Relaxed point defects in TbPS4 (I41/acd)

Each is one defect in a periodic cell, named by the atoms that it adds and removes. Nearby atoms may have rearranged, and its site needn't be the most stable one. Unless it was free, the lattice is the bulk crystal's, which may come from another functional.

One S vacancy (P8S31Tb8, charge +2), loosely relaxed in r2SCAN:
47
Lattice="-10.75 0 0 0 -10.75 0 -5.375 -5.375 9.5531" pbc="T T T"
S -0.697 -7.061 0.012
P -8.092 -3.068 0.007
S -6.369 -4.163 0.075
S -4.436 -1.196 0.06
S -2.801 -8.898 1.686
S -2.634 -3.37 1.654
S -8.117 -1.939 1.693
S -8.238 -7.984 1.802
Tb -10.754 -2.683 2.335
Tb -5.366 -2.654 2.347
Tb -5.284 -8.041 2.549
Tb -11.104 -8.04 2.667
S -10.122 -5.389 3.013
S -11.462 -10.79 3.103
S -6.103 -10.675 3.11
S -4.657 -5.381 3.071
S -6.937 -3.667 4.594
P -5.802 -5.356 4.748
P -11.183 -5.311 4.746
S -3.942 -12.473 4.755
S -9.171 -12.352 4.847
P -10.371 -10.712 4.819
P -4.99 -10.724 4.8
S -9.418 -8.906 4.797
S -6.848 -7.098 4.804
S -12.396 -6.955 4.79
S -12.148 -3.525 4.782
S -3.885 -9.014 4.885
S -10.043 -5.411 6.414
S -11.5 -10.743 6.513
S -6.13 -10.721 6.482
S -4.69 -5.253 6.457
Tb -5.618 -13.393 6.885
Tb -10.554 -13.389 7.018
Tb -10.806 -8.033 7.221
Tb -5.383 -7.992 7.19
S -8.048 -14.328 7.835
S -13.6 -13.053 7.837
S -8.101 -8.645 7.824
S -13.425 -7.252 7.908
S -9.547 -11.91 9.405
S -11.323 -14.752 9.517
P -12.999 -13.761 9.55
P -7.986 -13.186 9.517
S -15.182 -9.531 9.469
P -8.037 -7.581 9.544
S -6.299 -6.51 9.506

One S vacancy (P8S31Tb8, charge -2), loosely relaxed in r2SCAN:
47
Lattice="-10.75 0 0 0 -10.75 0 -5.375 -5.375 9.5531" pbc="T T T"
P -8.142 -3.047 0.009
S -6.411 -4.116 0.072
S -4.334 -1.242 0.064
S -2.716 -8.454 1.693
S -8.04 -7.794 1.725
S -2.586 -3.46 1.668
S -8.152 -1.925 1.699
Tb -5.365 -8.081 2.164
Tb -10.756 -2.674 2.417
Tb -5.363 -2.678 2.367
Tb -10.762 -8.069 2.52
S -10.05 -5.352 3.035
S -4.71 -5.396 3.045
S -11.493 -10.771 3.083
S -6.059 -10.726 3.087
S -6.889 -3.657 4.639
S -3.849 -12.466 4.652
P -5.816 -5.39 4.736
S -9.332 -12.472 4.835
P -10.414 -10.765 4.821
P -4.923 -10.737 4.76
S -9.31 -9.054 4.829
S -3.879 -9.005 4.842
S -12.205 -7.061 4.81
S -6.86 -7.12 4.823
P -11.09 -5.358 4.796
S -12.163 -3.647 4.817
S -4.664 -5.36 6.423
S -6.033 -10.788 6.467
S -11.548 -10.696 6.498
S -9.925 -5.441 6.456
Tb -5.359 -13.452 6.999
Tb -5.364 -8.055 7.118
Tb -10.764 -8.05 7.186
Tb -10.757 -13.46 7.35
S -8.042 -13.76 7.821
S -13.456 -13.125 7.838
S -8.067 -8.763 7.842
S -13.441 -7.29 7.874
S -11.438 -15.02 9.5
P -13.513 -14.379 9.549
S -5.378 -13.328 9.528
S -10.089 -11.919 9.496
S -15.214 -9.538 9.492
S -6.275 -6.563 9.488
P -7.981 -12.552 9.552
P -7.977 -7.674 9.55

One S vacancy (P8S31Tb8, charge +1, atomic moments summing to 0.6 μB), relaxed in r2SCAN:
47
Lattice="-10.75 0 0 0 -10.75 0 -5.375 -5.375 9.5531" pbc="T T T"
S -0.699 -7.018 0.01
P -8.085 -3.068 0.007
P -2.626 -2.222 0.004
S -6.347 -4.141 0.075
S -4.373 -1.183 0.07
S -2.78 -8.842 1.701
S -2.6 -3.387 1.668
S -8.107 -1.942 1.695
S -8.22 -7.788 1.754
Tb -5.35 -2.639 2.35
Tb -5.385 -8.027 2.412
Tb -10.738 -2.674 2.375
Tb -10.97 -8.044 2.629
S -10.086 -5.358 3.049
S -11.445 -10.776 3.107
S -6.124 -10.67 3.091
S -4.671 -5.392 3.051
S -6.892 -3.636 4.619
S -3.911 -12.429 4.698
P -5.795 -5.354 4.741
P -10.377 -10.73 4.845
P -4.987 -10.698 4.762
S -9.376 -8.953 4.833
S -3.917 -8.972 4.829
S -6.858 -7.08 4.809
S -12.331 -6.999 4.768
P -11.173 -5.317 4.766
S -12.186 -3.561 4.798
S -9.239 -12.409 4.893
S -10.051 -5.405 6.447
S -4.663 -5.279 6.44
S -11.531 -10.724 6.517
S -6.1 -10.725 6.463
Tb -5.499 -13.378 6.909
Tb -10.703 -13.407 7.137
Tb -10.776 -8.036 7.223
Tb -5.368 -8.001 7.169
S -8.028 -14.254 7.813
S -13.601 -12.987 7.848
S -8.073 -8.672 7.843
S -13.415 -7.273 7.894
S -9.587 -11.916 9.427
S -11.44 -14.823 9.515
P -13.32 -14.092 9.528
P -7.984 -13.162 9.518
S -15.171 -9.531 9.482
S -6.263 -6.524 9.508

One S vacancy (P8S31Tb8, charge -1, atomic moments summing to 0.6 μB), relaxed in r2SCAN:
47
Lattice="-10.75 0 0 0 -10.75 0 -5.375 -5.375 9.5531" pbc="T T T"
P -8.085 -3.042 0.003
P -2.584 -2.256 0.002
S -6.354 -4.116 0.066
S -4.324 -1.21 0.07
S -2.706 -8.623 1.707
S -8.128 -7.751 1.682
S -2.568 -3.429 1.665
S -8.108 -1.93 1.701
Tb -5.418 -8.078 2.202
Tb -10.72 -2.682 2.411
Tb -5.34 -2.671 2.362
Tb -10.771 -8.079 2.541
S -4.689 -5.418 3.023
S -11.448 -10.787 3.097
S -6.066 -10.716 3.08
S -10.026 -5.354 3.061
S -6.858 -3.656 4.634
S -3.853 -12.456 4.673
P -5.788 -5.392 4.723
P -10.38 -10.784 4.843
P -4.932 -10.729 4.756
S -9.295 -9.06 4.838
S -3.886 -8.996 4.826
S -12.202 -7.086 4.764
S -6.842 -7.119 4.802
P -11.104 -5.366 4.788
S -12.183 -3.658 4.812
S -9.311 -12.502 4.88
S -4.641 -5.347 6.414
S -6.042 -10.771 6.459
S -11.528 -10.73 6.512
S -9.973 -5.443 6.47
Tb -5.357 -13.426 6.984
Tb -5.34 -8.04 7.13
Tb -10.746 -8.069 7.193
Tb -10.807 -13.498 7.313
S -8.009 -13.991 7.808
S -8.045 -8.727 7.85
S -13.532 -13.079 7.88
S -13.402 -7.284 7.868
S -11.581 -15.045 9.507
P -13.589 -14.383 9.546
P -7.943 -12.879 9.532
S -5.709 -12.615 9.542
S -9.968 -12.018 9.475
S -15.159 -9.519 9.487
S -6.238 -6.543 9.498

One Tb vacancy (P8S32Tb7, charge -3), loosely relaxed in r2SCAN:
47
Lattice="-10.75 0 0 0 -10.75 0 -5.375 -5.375 9.5531" pbc="T T T"
S -0.953 -6.618 0.043
P -8.101 -3.08 0.006
P -2.66 -2.265 0.001
S -9.784 -9.511 0.051
S -6.466 -4.227 0.296
S -4.283 -1.114 0.325
S -2.603 -3.491 1.643
S -2.724 -8.803 1.671
S -7.989 -7.37 1.7
S -8.147 -1.901 1.679
Tb -5.373 -2.683 2.305
Tb -5.354 -8.082 2.382
Tb -10.765 -2.669 2.383
Tb -10.751 -8.07 2.468
S -11.555 -10.818 3.12
S -6.122 -10.691 3.113
S -4.658 -5.429 3.072
S -9.986 -5.276 3.069
S -9.205 -9.143 4.49
S -12.299 -6.972 4.466
S -3.92 -12.478 4.718
S -6.821 -3.656 4.712
S -9.265 -12.53 4.778
P -10.345 -10.778 4.779
P -4.974 -10.741 4.785
S -3.91 -9.018 4.838
S -6.828 -7.119 4.821
P -5.768 -5.395 4.765
P -11.151 -5.338 4.751
S -12.243 -3.596 4.774
S -10.084 -5.35 6.44
S -11.369 -10.782 6.491
S -6.049 -10.801 6.509
S -4.65 -5.345 6.468
Tb -10.75 -13.451 7.036
Tb -5.357 -13.455 7.16
Tb -5.376 -8.053 7.287
S -8.013 -14.14 7.828
S -8.068 -8.634 7.824
S -13.479 -12.716 7.854
S -13.48 -7.401 7.861
S -11.699 -14.91 9.485
P -13.417 -13.84 9.548
P -8.065 -13.044 9.54
S -9.791 -11.984 9.476
S -15.223 -9.54 9.551
S -6.28 -6.568 9.55

One Tb vacancy (P8S32Tb7, charge -2, atomic moments summing to 0.7 μB), loosely relaxed in r2SCAN:
47
Lattice="-10.75 0 0 0 -10.75 0 -5.375 -5.375 9.5531" pbc="T T T"
S -0.954 -6.622 0.044
P -8.096 -3.089 0.006
P -2.65 -2.259 0
S -9.772 -9.52 0.052
S -6.451 -4.226 0.295
S -4.276 -1.102 0.317
S -2.601 -3.488 1.636
S -2.727 -8.808 1.672
S -8 -7.355 1.697
S -8.148 -1.895 1.664
Tb -5.357 -2.674 2.328
Tb -10.756 -8.08 2.441
Tb -5.362 -8.079 2.388
Tb -10.767 -2.677 2.385
S -11.564 -10.826 3.121
S -6.118 -10.696 3.112
S -4.649 -5.427 3.08
S -9.997 -5.285 3.076
S -9.208 -9.148 4.476
S -12.309 -6.97 4.466
S -3.918 -12.473 4.729
S -6.821 -3.655 4.704
S -9.275 -12.537 4.769
P -10.35 -10.788 4.774
P -4.977 -10.737 4.79
S -3.907 -9.016 4.848
S -6.832 -7.117 4.821
P -5.768 -5.394 4.77
P -11.159 -5.328 4.758
S -12.242 -3.586 4.77
S -11.36 -10.761 6.491
S -6.063 -10.793 6.507
S -10.118 -5.38 6.456
S -4.656 -5.344 6.477
Tb -10.751 -13.449 7.053
Tb -5.36 -13.447 7.156
Tb -5.378 -8.057 7.27
S -8.017 -14.149 7.829
S -13.474 -12.715 7.85
S -8.077 -8.628 7.826
S -13.441 -7.407 7.86
S -11.694 -14.901 9.498
P -13.414 -13.834 9.548
P -8.067 -13.049 9.536
S -9.789 -11.98 9.478
S -15.211 -9.548 9.54
S -6.271 -6.569 9.549

One interstitial S atom (P8S33Tb8, charge -2), loosely relaxed in r2SCAN:
49
Lattice="-10.75 0 0 0 -10.75 0 -5.375 -5.375 9.5531" pbc="T T T"
P -8.051 -8.424 0.019
P -2.684 -7.698 0.009
S -0.933 -6.663 0.029
S -9.776 -9.488 0.057
S -6.388 -4.2 0.074
P -8.121 -3.12 0.077
P -2.782 -2.084 0.199
S -2.649 -3.981 1.079
S -2.701 -8.76 1.732
S -7.995 -7.339 1.736
S -8.249 -2.15 1.827
Tb -11.161 -2.715 2.194
S -2.835 -1.299 2.239
Tb -5.102 -2.728 2.327
Tb -5.355 -8.103 2.424
Tb -10.712 -8.024 2.424
S -10.951 -10.719 2.998
S -10.139 -5.268 3.027
S -6.103 -10.722 3.122
S -4.556 -5.443 3.099
S -12.267 -7.059 4.7
P -11.225 -5.309 4.737
S -6.781 -3.637 4.656
P -10.156 -10.669 4.843
S -6.808 -7.068 4.768
P -5.72 -5.353 4.759
S -12.271 -3.56 4.776
P -5.055 -10.746 4.865
S -3.949 -9.034 4.887
S -9.244 -8.847 4.853
S -3.993 -12.469 4.995
S -9.1 -12.363 5.124
S -11.512 -10.684 6.367
S -10.105 -5.341 6.42
S -6.221 -10.741 6.524
S -4.648 -5.313 6.485
Tb -10.761 -13.386 7.138
Tb -5.401 -13.427 7.2
Tb -10.8 -8.042 7.166
Tb -5.45 -8.028 7.197
S -8.153 -8.284 7.724
S -8.039 -14.226 7.893
S -13.482 -12.673 7.885
S -13.45 -7.3 7.97
S -15.221 -9.577 9.421
S -6.271 -6.563 9.433
S -11.718 -14.886 9.523
S -9.802 -12.017 9.468
S -10.078 -6.678 9.461

One interstitial S atom (P8S33Tb8, charge -1, atomic moments summing to 0.7 μB), loosely relaxed in r2SCAN:
49
Lattice="-10.75 0 0 0 -10.75 0 -5.375 -5.375 9.5531" pbc="T T T"
P -8.041 -8.435 0.026
P -2.707 -7.706 0.022
P -8.107 -3.09 0.023
S -9.783 -9.481 0.066
S -0.976 -6.63 0.079
S -6.386 -4.18 0.071
P -2.745 -2.15 0.095
S -2.566 -3.933 1.173
S -2.724 -8.815 1.723
S -7.987 -7.343 1.737
S -8.18 -2.042 1.75
Tb -10.976 -2.68 2.274
Tb -5.349 -2.681 2.337
S -2.823 -1.626 2.297
Tb -5.357 -8.083 2.431
Tb -10.701 -8.007 2.417
S -11.099 -10.683 3.013
S -6.079 -10.722 3.135
S -4.624 -5.375 3.075
S -10.057 -5.268 3.053
S -12.253 -7.048 4.666
P -11.191 -5.311 4.733
S -6.845 -3.622 4.687
P -10.209 -10.671 4.822
S -9.24 -8.881 4.817
S -6.808 -7.059 4.787
P -5.75 -5.323 4.764
S -12.245 -3.573 4.763
P -5.039 -10.753 4.889
S -3.931 -9.042 4.894
S -4.002 -12.481 5.023
S -9.179 -12.401 5.003
S -11.498 -10.677 6.396
S -10.106 -5.351 6.442
S -6.219 -10.726 6.535
S -4.649 -5.28 6.47
Tb -10.77 -13.392 7.142
Tb -10.786 -8.028 7.132
Tb -5.402 -13.403 7.23
Tb -5.428 -8.01 7.166
S -8.135 -8.411 7.719
S -8.044 -14.192 7.882
S -13.469 -12.683 7.895
S -13.435 -7.299 7.908
S -6.296 -6.558 9.438
S -11.706 -14.896 9.53
S -9.81 -12.004 9.493
S -15.214 -9.532 9.453
S -10 -6.673 9.453

One interstitial Tb atom (P8S32Tb9, charge +3), loosely relaxed in r2SCAN:
49
Lattice="-10.75 0 0 0 -10.75 0 -5.375 -5.375 9.5531" pbc="T T T"
S -6.317 -4.182 0.021
S -6.462 -9.651 0.069
S -9.84 -9.441 0.13
S -4.417 -1.202 0.086
S -2.684 -3.55 1.522
S -2.709 -8.79 1.651
S -7.989 -7.437 1.778
S -8.136 -2.323 1.858
Tb -8.372 -10.39 2.294
Tb -10.915 -2.812 2.316
Tb -5.227 -7.914 2.422
Tb -10.983 -7.779 2.36
Tb -5.223 -2.774 2.381
S -11.254 -10.796 2.933
S -5.755 -10.643 2.975
S -10.002 -5.305 3.101
S -4.501 -5.353 3.158
S -9.216 -8.964 4.533
S -3.801 -12.438 4.744
S -6.77 -3.596 4.69
S -9.155 -12.352 4.831
P -10.321 -10.688 4.766
P -4.844 -10.71 4.85
S -12.197 -7.06 4.785
S -6.78 -7.048 4.796
P -11.12 -5.327 4.803
P -5.702 -5.327 4.803
S -12.173 -3.584 4.808
S -3.813 -8.972 4.912
S -6.11 -10.75 6.405
S -11.464 -10.609 6.399
S -9.995 -5.359 6.485
S -4.629 -5.286 6.521
Tb -10.634 -13.409 7.069
Tb -5.379 -13.374 7.065
Tb -5.385 -7.997 7.154
Tb -10.83 -7.924 7.278
S -8.158 -8.662 7.716
S -7.988 -14.148 7.813
S -13.434 -12.694 7.841
S -13.442 -7.209 7.999
S -9.845 -12.022 9.444
S -15.171 -9.59 9.414
P -13.427 -13.776 9.522
P -8.076 -13.038 9.502
S -6.383 -11.903 9.534
P -13.446 -8.541 9.511
P -8.079 -7.662 9.474
S -6.341 -6.606 9.496

One interstitial Tb atom (P8S32Tb9, charge +2, atomic moments summing to 0.6 μB), loosely relaxed in r2SCAN:
49
Lattice="-10.75 0 0 0 -10.75 0 -5.375 -5.375 9.5531" pbc="T T T"
S -9.831 -9.46 0.041
S -6.31 -4.181 0.002
S -6.457 -9.605 0.08
S -4.417 -1.204 0.073
S -2.649 -3.519 1.554
S -2.716 -8.776 1.667
S -8.019 -7.432 1.776
S -8.09 -2.294 1.849
Tb -8.398 -10.302 2.298
Tb -10.852 -2.759 2.333
Tb -5.276 -7.972 2.41
Tb -10.888 -7.872 2.37
Tb -5.222 -2.772 2.378
S -11.231 -10.768 2.93
S -5.781 -10.73 2.974
S -4.533 -5.381 3.126
S -10.023 -5.302 3.084
S -9.204 -8.967 4.647
S -6.767 -3.593 4.689
S -3.799 -12.452 4.767
S -9.186 -12.355 4.84
P -10.334 -10.668 4.781
P -4.85 -10.723 4.84
S -12.2 -7.061 4.776
S -6.791 -7.055 4.795
P -11.133 -5.325 4.785
P -5.708 -5.333 4.784
S -12.179 -3.574 4.814
S -3.834 -8.971 4.9
S -6.105 -10.755 6.41
S -11.501 -10.615 6.4
S -10.008 -5.356 6.474
S -4.626 -5.295 6.499
Tb -10.653 -13.411 7.086
Tb -5.381 -13.39 7.082
Tb -5.38 -8.006 7.147
Tb -10.811 -7.938 7.242
S -8.144 -8.672 7.741
S -8.005 -14.153 7.823
S -13.44 -12.667 7.833
S -13.427 -7.212 7.989
S -9.845 -12.018 9.448
S -15.165 -9.573 9.418
P -13.457 -13.752 9.512
P -8.071 -13.038 9.514
S -6.364 -11.931 9.531
P -13.434 -8.53 9.516
P -8.069 -7.655 9.491
S -6.329 -6.598 9.495

One interstitial P atom (P9S32Tb8, charge +5), loosely relaxed in r2SCAN:
49
Lattice="-10.75 0 0 0 -10.75 0 -5.375 -5.375 9.5531" pbc="T T T"
S -10.528 -8.731 0.021
S -0.73 -6.826 0.028
S -9.776 -4.211 0.009
P -8.394 -8.265 0.063
S -6.309 -4.282 0.132
S -4.333 -1.247 0.05
S -2.556 -3.566 1.557
S -2.689 -8.86 1.709
S -7.972 -7.437 1.82
S -8.067 -2.099 1.807
P -7.956 -10.681 2.079
Tb -5.132 -2.82 2.299
Tb -10.843 -2.693 2.443
Tb -5.149 -7.738 2.527
S -5.811 -10.551 2.616
Tb -10.848 -7.938 2.809
S -11.327 -10.724 3.068
S -10.02 -5.282 3.21
S -4.326 -5.297 3.278
S -3.816 -12.312 4.552
S -6.755 -3.613 4.591
P -4.947 -10.65 4.694
S -9.099 -12.337 4.821
P -10.286 -10.671 4.812
S -3.863 -8.962 4.774
S -9.25 -8.904 4.833
S -6.757 -7.009 4.799
P -5.653 -5.31 4.837
S -12.323 -6.963 4.857
P -11.193 -5.261 4.874
S -12.2 -3.487 4.853
S -6.232 -10.72 6.21
S -11.466 -10.698 6.454
S -10.136 -5.331 6.603
S -4.632 -5.257 6.591
Tb -5.353 -13.326 6.767
Tb -10.507 -13.317 6.935
Tb -10.649 -8.055 7.204
Tb -5.391 -7.996 7.168
S -7.917 -14.228 7.773
S -8.006 -8.756 7.807
S -13.352 -7.51 7.8
S -13.401 -12.781 7.877
P -13.396 -8.626 9.448
S -13.075 -15.604 9.547
P -8.097 -13.249 9.511
S -9.745 -12.088 9.463
P -7.961 -7.665 9.512
S -6.241 -6.58 9.535

S in place of one Tb atom (P8S33Tb7, charge +1), loosely relaxed in r2SCAN:
48
Lattice="-10.75 0 0 0 -10.75 0 -5.375 -5.375 9.5531" pbc="T T T"
S -6.355 -9.696 0.014
P -2.651 -7.761 0.008
S -0.94 -6.655 0.005
P -7.941 -3.258 0.087
S -6.31 -4.338 0.29
S -4.277 -1.116 0.341
S -2.619 -3.592 1.579
S -8.142 -1.951 1.609
S -8.015 -7.42 1.661
S -2.682 -8.819 1.751
Tb -10.789 -2.864 2.135
Tb -10.729 -8.214 2.188
Tb -5.388 -8.086 2.405
Tb -5.24 -2.699 2.375
S -10.162 -5.494 2.995
S -11.229 -10.941 3.112
S -6.158 -10.725 3.134
S -4.561 -5.442 3.144
S -3.811 -12.402 4.713
S -9.584 -8.675 4.741
S -6.807 -3.592 4.682
P -4.991 -10.743 4.788
S -4.051 -8.922 4.822
S -6.925 -7.048 4.753
S -12.513 -6.864 4.834
P -5.792 -5.367 4.758
P -11.041 -5.3 4.805
S -11.935 -3.487 4.782
P -10.444 -10.493 4.924
S -9.334 -11.874 5.772
S -12.096 -9.993 6.27
S -9.918 -5.548 6.422
S -6.05 -10.82 6.511
S -11.605 -8.03 6.479
S -4.743 -5.366 6.508
Tb -5.315 -13.45 7.123
Tb -5.595 -8.067 7.154
Tb -10.651 -13.81 7.321
S -13.341 -12.799 7.791
S -8.163 -8.649 7.792
S -7.933 -14.313 7.903
S -13.248 -7.396 7.859
S -15.081 -9.618 9.377
S -15.126 -14.945 9.499
P -13.375 -13.892 9.513
S -9.781 -12.118 9.478
P -8.075 -7.673 9.536
S -6.275 -6.649 9.539

S in place of one Tb atom (P8S33Tb7, charge +3), loosely relaxed in r2SCAN:
48
Lattice="-10.75 0 0 0 -10.75 0 -5.375 -5.375 9.5531" pbc="T T T"
P -8.151 -8.388 0.026
P -8.088 -3.066 0.039
P -2.643 -2.366 0.03
S -4.55 -6.84 0.118
S -6.354 -4.159 0.121
S -4.329 -1.2 0.176
S -1.052 -6.561 0.592
S -2.355 -9.209 1.272
S -11.185 -8.418 1.467
S -8.321 -7.359 1.714
S -2.596 -3.529 1.695
S -8.104 -1.939 1.722
Tb -10.734 -2.69 2.401
Tb -5.358 -2.698 2.378
Tb -5.774 -8.082 2.535
S -11.669 -10.85 3.028
S -4.731 -5.529 3.052
S -6.172 -10.735 3.157
S -9.515 -5.006 3.293
S -3.758 -12.383 4.568
P -4.877 -10.668 4.723
S -3.922 -8.877 4.654
S -11.541 -7.439 4.68
S -6.783 -3.611 4.666
P -10.715 -10.638 4.789
S -9.784 -8.614 4.757
P -5.796 -5.406 4.764
S -9.404 -12.171 4.873
S -6.953 -7.069 4.94
P -10.659 -5.332 4.853
S -12.161 -3.982 4.859
S -4.566 -5.376 6.391
S -5.885 -10.762 6.487
S -11.731 -10.605 6.517
Tb -5.185 -13.437 6.749
S -9.843 -5.4 6.7
Tb -10.879 -13.414 7.105
Tb -5.316 -8.066 7.173
Tb -10.752 -8.026 7.436
S -7.903 -13.539 7.543
S -13.505 -12.68 7.865
S -8.112 -8.868 7.896
S -13.411 -7.283 7.909
S -15.421 -14.815 9.425
P -8.115 -13.002 9.438
S -11.917 -14.949 9.542
S -15.163 -9.535 9.512
S -6.305 -6.659 9.479

S in place of one Tb atom (P8S33Tb7, charge -1), relaxed in r2SCAN:
48
Lattice="-10.75 0 0 0 -10.75 0 -5.375 -5.375 9.5531" pbc="T T T"
S -9.695 -9.606 0.036
P -2.622 -7.64 0.011
S -0.838 -6.666 0.01
P -2.636 -2.246 0.013
S -0.818 -1.278 0.004
S -6.292 -4.118 0.094
P -8.017 -3.152 0.102
S -4.168 -1.014 0.443
S -2.595 -3.557 1.59
S -8.017 -7.341 1.678
S -2.682 -8.661 1.777
S -8.138 -2.028 1.763
Tb -10.677 -8.333 2.31
Tb -5.249 -2.661 2.345
Tb -5.377 -8.055 2.384
Tb -10.781 -2.753 2.383
S -10.389 -5.504 3.028
S -11.551 -10.918 3.061
S -6.121 -10.676 3.088
S -4.623 -5.428 3.086
S -9.307 -9.139 4.526
S -3.921 -12.441 4.735
P -10.363 -10.852 4.74
P -5.794 -5.39 4.743
S -6.816 -3.64 4.671
S -9.229 -12.558 4.759
P -5.028 -10.735 4.794
S -6.888 -7.097 4.763
S -3.981 -8.994 4.895
P -11.139 -5.248 4.895
S -12.239 -3.556 4.858
S -12.395 -7.017 5.008
S -11.446 -10.934 6.408
S -9.888 -5.272 6.405
S -6.154 -10.81 6.482
S -4.719 -5.364 6.474
S -11.966 -7.802 6.795
Tb -10.662 -13.427 7.11
Tb -5.36 -13.448 7.138
Tb -5.54 -8.078 7.206
S -13.472 -12.74 7.841
S -8.164 -8.536 7.794
S -7.964 -14.191 7.91
S -13.492 -7.072 8.084
S -15.096 -9.6 9.442
S -11.64 -14.876 9.497
P -13.377 -13.834 9.537
S -9.709 -11.936 9.459

S in place of one Tb atom (P8S33Tb7, charge -3), loosely relaxed in r2SCAN:
48
Lattice="-10.75 0 0 0 -10.75 0 -5.375 -5.375 9.5531" pbc="T T T"
S -9.915 -9.353 0.012
S -6.327 -4.046 0.009
P -2.864 -7.667 0.074
S -4.441 -1.156 0.057
S -7.879 -6.815 1.125
S -2.693 -3.386 1.635
S -8.137 -1.985 1.719
S -3.082 -8.672 1.799
Tb -5.788 -8.039 2.304
Tb -5.372 -2.646 2.394
Tb -10.811 -2.756 2.46
S -4.72 -5.377 3.049
S -10.018 -5.274 3.03
S -11.456 -10.9 3.086
S -6.064 -10.769 3.116
S -8.731 -8.587 3.052
S -3.866 -12.495 4.672
P -11.111 -5.46 4.693
P -10.39 -10.957 4.755
P -4.925 -10.771 4.793
S -12.094 -7.212 4.761
P -5.734 -5.296 4.803
S -12.281 -3.777 4.799
S -6.812 -3.567 4.755
S -9.372 -12.723 4.877
S -9.079 -9.339 4.918
S -3.898 -9.034 4.922
S -6.848 -6.976 4.871
S -9.981 -5.414 6.411
S -6.036 -10.808 6.499
S -11.393 -10.727 6.502
S -4.604 -5.265 6.483
Tb -10.807 -7.985 7.107
Tb -5.381 -8.007 7.127
Tb -10.828 -13.556 7.185
Tb -5.537 -13.442 7.287
S -13.581 -12.871 7.555
S -8.137 -8.665 7.811
S -13.432 -7.277 7.861
S -8.17 -14.286 7.991
P -13.57 -13.724 9.406
S -9.999 -12.002 9.408
S -15.197 -9.482 9.442
S -11.907 -14.931 9.503
S -6.591 -11.911 9.481
P -13.472 -8.414 9.543
P -8.081 -7.587 9.529
S -6.346 -6.549 9.474

S in place of one Tb atom (P8S33Tb7, charge -5), loosely relaxed in r2SCAN:
48
Lattice="-10.75 0 0 0 -10.75 0 -5.375 -5.375 9.5531" pbc="T T T"
S -0.922 -6.641 0.049
P -2.624 -2.272 0.033
S -0.866 -1.216 0.011
S -9.801 -9.521 0.063
S -6.482 -4.232 0.376
S -4.18 -1.074 0.555
S -2.536 -3.585 1.603
S -8.169 -1.863 1.642
S -2.734 -8.803 1.669
S -7.984 -7.367 1.68
Tb -5.395 -2.704 2.342
Tb -10.751 -8.081 2.438
Tb -5.359 -8.075 2.393
Tb -10.756 -2.687 2.365
S -11.608 -10.868 3.13
S -6.138 -10.656 3.116
S -4.662 -5.412 3.074
S -9.914 -5.257 3.09
S -12.313 -6.919 4.341
S -9.205 -9.199 4.389
S -9.284 -12.572 4.745
S -3.94 -12.497 4.725
P -11.137 -5.306 4.729
S -12.245 -3.587 4.745
S -6.815 -3.624 4.712
P -10.36 -10.82 4.763
P -4.989 -10.733 4.793
S -6.813 -7.149 4.826
P -5.779 -5.394 4.774
S -3.915 -9.01 4.855
S -11.339 -10.849 6.5
S -6.07 -10.82 6.518
S -10.11 -5.322 6.452
S -4.692 -5.341 6.503
Tb -10.735 -13.473 7.028
Tb -5.363 -13.454 7.146
Tb -5.39 -8.052 7.275
S -10.83 -7.85 7.292
S -8.022 -14.104 7.792
S -13.487 -12.789 7.813
S -8.078 -8.555 7.801
S -13.515 -7.42 7.816
S -11.688 -14.94 9.485
P -13.409 -13.871 9.54
P -8.072 -13.043 9.535
S -9.824 -12.009 9.471
S -15.227 -9.541 9.527
P -13.484 -8.454 9.543

S in place of one Tb atom (P8S33Tb7, charge +2, atomic moments summing to 0.7 μB), loosely relaxed in r2SCAN:
48
Lattice="-10.75 0 0 0 -10.75 0 -5.375 -5.375 9.5531" pbc="T T T"
P -8.002 -8.503 0.036
S -9.81 -4.129 -0.001
P -2.648 -2.324 0.01
S -6.371 -4.132 0.149
P -8.101 -3.043 0.075
S -4.356 -1.207 0.15
S -0.919 -6.813 0.322
S -2.749 -9.09 1.286
S -11.532 -8.617 1.68
S -2.593 -3.481 1.68
S -8.131 -7.572 1.795
S -8.109 -1.921 1.759
Tb -5.335 -2.689 2.419
Tb -10.751 -2.65 2.39
Tb -5.553 -8.098 2.46
S -4.681 -5.498 3.028
S -11.857 -10.792 3.058
S -6.103 -10.746 3.196
S -9.663 -5.092 3.187
S -3.782 -12.46 4.699
S -9.924 -8.506 4.692
P -5.782 -5.423 4.727
S -6.772 -3.637 4.682
S -9.441 -12.026 4.822
P -4.867 -10.726 4.81
P -10.802 -10.539 4.773
S -3.891 -8.941 4.774
S -11.699 -7.367 4.755
P -10.743 -5.303 4.811
S -6.897 -7.117 4.862
S -12.173 -3.873 4.852
S -4.576 -5.409 6.366
S -11.762 -10.531 6.527
S -5.892 -10.81 6.563
S -9.864 -5.394 6.62
Tb -5.147 -13.512 7.02
Tb -10.857 -13.358 7.113
Tb -5.333 -8.065 7.173
Tb -10.782 -7.979 7.44
S -7.964 -13.74 7.497
S -8.112 -8.798 7.856
S -13.431 -7.267 7.944
S -13.411 -12.625 7.973
S -15.019 -15.069 9.332
P -8.13 -12.963 9.312
S -11.6 -14.879 9.483
S -9.812 -11.918 9.475
S -6.316 -6.601 9.474
